Relaxed structures: Pm-3m Ba3SnO(110) on Pnnm PtO2(010)

1 cell of Ba3SnO(110) on 3 of PtO2(010), with [001] along [101]; the film is strained by +1.4% and +0.5% in the plane and −0.4% along its normal. The learned potential PET-MAD placed the film on the substrate, for up to three pairs of terminations. DFT then relaxed up to 6 Å on each side of the interface, with the rest of the substrate held and the rest of the film rigid, and the same atoms of each slab alone.

The interface (9 Ba, 63 O, 30 Pt and 3 Sn atoms), relaxed in r2SCAN+rVV10:
105
Lattice="3.1543 4.5014 0 -6.3087 4.5014 0 0 0 48" pbc="T T F"
O -3.156 2.664 7.122
O -0.002 2.664 7.122
O -3.156 7.165 7.122
Pt -1.58 2.214 8.211
Pt -4.734 6.716 8.211
Pt -1.58 6.716 8.211
O -0.003 1.612 9.294
O -4.733 3.914 9.259
O -1.579 3.913 9.259
O 1.575 3.914 9.259
O -3.157 6.113 9.294
O -0.003 6.113 9.294
Pt -0.002 0.003 10.425
Pt -3.156 4.504 10.425
Pt -0.002 4.504 10.425
O -4.733 5.134 11.508
O -1.579 5.134 11.508
O 1.576 5.134 11.508
O -3.155 2.891 11.594
O 0 2.891 11.594
O -3.155 7.392 11.594
Pt -1.577 2.251 12.67
Pt 1.577 2.251 12.67
Pt -1.577 6.752 12.67
O 0 1.622 13.755
O -4.731 3.872 13.848
O -1.577 3.872 13.848
O 1.577 3.872 13.848
O -3.154 6.123 13.755
O 0 6.123 13.755
Pt 0 0 14.933
Pt -3.154 4.501 14.933
Pt 0 4.501 14.933
O -4.732 5.131 16.018
O -1.577 5.131 16.018
O 1.577 5.131 16.018
O -3.154 2.88 16.111
O 0 2.88 16.111
O -3.154 7.381 16.111
Pt -1.577 2.251 17.195
Pt 1.577 2.251 17.195
Pt -1.577 6.752 17.195
O 0 1.622 18.28
O -3.154 6.123 18.28
O 0 6.123 18.28
O -4.731 3.872 18.373
O -1.577 3.872 18.373
O 1.577 3.872 18.373
Pt 0 0 19.458
Pt -3.154 4.501 19.458
Pt 0 4.501 19.458
O -4.732 5.131 20.542
O -1.577 5.131 20.542
O 1.577 5.131 20.542
O -3.154 2.88 20.636
O 0 2.88 20.636
O -3.154 7.381 20.636
Pt -1.577 2.251 21.72
Pt 1.577 2.251 21.72
Pt -1.577 6.752 21.72
O 0 1.622 22.805
O -3.154 6.123 22.805
O 0 6.123 22.805
O -4.731 3.872 22.898
O -1.577 3.872 22.898
O 1.577 3.872 22.898
Pt -6.306 4.503 23.975
Pt -3.158 4.497 23.973
Pt -0.001 4.507 23.969
O -4.735 5.139 25.048
O 1.583 5.146 25.043
O -1.581 5.151 25.013
O -3.161 2.913 25.17
O -0.015 2.939 25.169
O -3.146 7.426 25.173
Pt -1.581 2.269 26.227
Pt 1.569 2.274 26.208
Pt -1.58 6.733 26.222
O -3.187 6.041 27.205
O 0.013 1.597 27.255
O 0.008 6.079 27.262
O -1.644 3.855 27.442
O 1.589 3.802 27.463
O -4.733 3.635 27.583
Pt -0.054 4.139 28.634
Pt -3.17 8.325 28.744
Pt -3.152 3.939 28.756
O 1.573 4.301 29.906
O -1.571 4.353 29.929
Ba -5.03 6.291 30.005
O -4.766 3.698 30.125
Ba -2.428 1.859 30.748
O -0.364 2.615 32.14
Sn -2.088 7.801 32.137
Ba -1.662 4.309 33.3
Ba 1.215 2.052 33.749
O -3.143 5.225 35.639
Sn 1.579 5.22 35.639
Ba -1.564 7.47 35.637
Ba -4.91 6.486 37.309
Ba -1.728 4.219 37.777
Sn -1.676 7.562 39.302
O 0.296 2.766 39.482
Ba 1.486 5.289 39.534
Ba -4.347 6.093 40.941

The strained slab of Pm-3m Ba3SnO(110) alone (9 Ba, 3 O and 3 Sn atoms), relaxed in r2SCAN+rVV10:
15
Lattice="3.1543 4.5014 0 -6.3087 4.5014 0 0 0 24" pbc="T T F"
Ba -4.204 6.09 6.65
O 0.403 2.729 8.116
Ba 1.572 5.384 8.122
Sn -1.567 7.595 8.368
Ba -1.578 4.233 10.04
Ba -4.748 6.493 10.227
O -3.047 5.276 12.033
Sn 1.675 5.271 12.033
Ba -1.467 7.521 12.03
Ba -4.814 6.537 13.703
Ba -1.631 4.27 14.17
Sn -1.579 7.614 15.695
O 0.393 2.817 15.875
Ba 1.583 5.34 15.928
Ba -4.25 6.144 17.334
